Relaxed structures: P-3m1 HfTe2(0001) on F-43m ZnS(110)

6 cells of HfTe2(0001) on 4 of ZnS(110), with [11-20] along [1-10]; the film is strained by +4.3% and −4.2% in the plane and +0.2% along its normal. The learned potential PET-MAD placed the film on the substrate, for up to three pairs of terminations. DFT then relaxed up to 6 Å on each side of the interface, with the rest of the substrate held and the rest of the film rigid, and the same atoms of each slab alone.

The interface (12 Hf, 40 S, 24 Te and 40 Zn atoms), relaxed in r2SCAN+rVV10:
116
Lattice="3.7975 0 0 0 21.4819 0 0 0 44.8" pbc="T T F"
S 3.796 4.121 6.958
S 3.796 9.491 6.958
S 3.796 14.861 6.958
S 3.796 20.232 6.958
Zn 1.896 3.067 7.523
Zn 1.896 8.438 7.523
Zn 1.896 13.809 7.523
Zn 1.896 19.179 7.523
Zn 0.002 5.366 8.898
Zn 0.002 10.737 8.898
Zn 0.002 16.107 8.898
Zn 0.002 21.478 8.898
S 1.9 1.343 9
S 1.9 6.714 9
S 1.9 12.084 9
S 1.9 17.455 9
Zn 1.9 2.696 10.906
S 0.001 4.047 10.857
Zn 1.9 8.066 10.906
S 0.001 9.418 10.857
Zn 1.9 13.437 10.906
S 0.001 14.788 10.857
Zn 1.9 18.807 10.906
S 0.001 20.158 10.857
Zn 0 0 12.776
S 1.899 1.343 12.776
Zn 0 5.37 12.776
S 1.899 6.713 12.776
Zn 0 10.741 12.776
S 1.899 12.084 12.776
Zn 0 16.111 12.776
S 1.899 17.454 12.776
Zn 1.899 2.685 14.675
S 0 4.028 14.675
Zn 1.899 8.056 14.675
S 0 9.398 14.675
Zn 1.899 13.426 14.675
S 0 14.769 14.675
Zn 1.899 18.797 14.675
S 0 20.139 14.675
Zn 0 0 16.574
S 1.899 1.343 16.574
Zn 0 5.37 16.574
S 1.899 6.713 16.574
Zn 0 10.741 16.574
S 1.899 12.084 16.574
Zn 0 16.111 16.574
S 1.899 17.454 16.574
Zn 1.899 2.685 18.473
S 0 4.028 18.473
Zn 1.899 8.056 18.473
S 0 9.398 18.473
Zn 1.899 13.426 18.473
S 0 14.769 18.473
Zn 1.899 18.797 18.473
S 0 20.139 18.473
Zn 0 10.741 20.349
Zn 0 16.141 20.339
Zn 0.001 0.004 20.36
S 1.899 1.359 20.39
Zn 0.001 5.384 20.352
S 1.899 6.733 20.392
S 1.899 12.085 20.363
S 1.899 17.483 20.387
S 0 14.769 22.225
Zn 1.9 2.686 22.342
S 0.001 4.036 22.264
S 0 9.386 22.255
Zn 1.898 13.436 22.279
S 0.001 20.134 22.275
Zn 1.899 8.04 22.361
Zn 1.899 18.779 22.362
Zn 3.797 11.117 23.721
Zn 0.002 0.369 23.77
Zn 0.001 5.725 23.79
Zn 0.001 16.409 23.801
S 1.898 12.205 24.219
S 1.9 1.452 24.29
S 1.899 6.811 24.315
S 1.899 17.502 24.282
Te 1.908 4.601 27.518
Te 0.009 8.233 27.545
Te 0.009 15.356 27.521
Te 0.008 1.037 27.581
Te 1.908 11.778 27.636
Te 1.907 18.991 27.584
Hf 1.907 2.279 29.316
Hf 0.009 5.869 29.254
Hf 1.907 9.433 29.337
Hf 0.01 13.021 29.347
Hf 1.907 16.623 29.271
Hf 0.009 20.198 29.348
Te 0.008 3.542 31.037
Te 1.908 7.067 31.032
Te 0.009 17.825 31.042
Te 0.009 10.669 31.089
Te 1.908 14.296 31.06
Te 1.907 21.439 31.092
Te 0.01 1.192 34.334
Te 1.909 4.772 34.334
Te 0.01 8.352 34.334
Te 1.909 11.932 34.334
Te 0.01 15.513 34.334
Te 1.909 19.093 34.334
Hf 1.908 2.435 36.078
Hf 0.009 6.016 36.078
Hf 1.908 9.596 36.078
Hf 0.009 13.176 36.078
Hf 1.908 16.756 36.078
Hf 0.009 20.337 36.078
Te 1.907 0.098 37.825
Te 0.009 3.678 37.825
Te 1.907 7.259 37.825
Te 0.009 10.839 37.825
Te 1.907 14.419 37.825
Te 0.009 18 37.825

The strained slab of P-3m1 HfTe2(0001) alone (12 Hf and 24 Te atoms), relaxed in r2SCAN+rVV10:
36
Lattice="3.7975 0 0 0 21.4819 0 0 0 24" pbc="T T F"
Te 0.009 1.05 6.853
Te 1.905 4.63 6.855
Te 0.009 8.213 6.857
Te 1.907 11.792 6.856
Te 0.008 15.373 6.852
Te 1.909 18.952 6.854
Hf 1.91 2.294 8.604
Hf 0.005 5.875 8.604
Hf 1.914 9.456 8.607
Hf 0.009 13.037 8.605
Hf 1.907 16.616 8.603
Hf 0.014 20.196 8.605
Te 0.009 3.536 10.351
Te 1.906 7.117 10.351
Te 0.011 10.698 10.354
Te 1.908 14.278 10.352
Te 0.01 17.857 10.352
Te 1.91 21.439 10.352
Te 0.021 1.21 13.656
Te 1.919 4.791 13.656
Te 0.021 8.371 13.656
Te 1.919 11.951 13.656
Te 0.021 15.532 13.656
Te 1.919 19.112 13.656
Hf 1.919 2.454 15.401
Hf 0.02 6.034 15.401
Hf 1.919 9.615 15.401
Hf 0.02 13.195 15.401
Hf 1.919 16.775 15.401
Hf 0.02 20.356 15.401
Te 1.918 0.117 17.148
Te 0.019 3.697 17.148
Te 1.918 7.278 17.148
Te 0.019 10.858 17.148
Te 1.918 14.438 17.148
Te 0.019 18.019 17.148
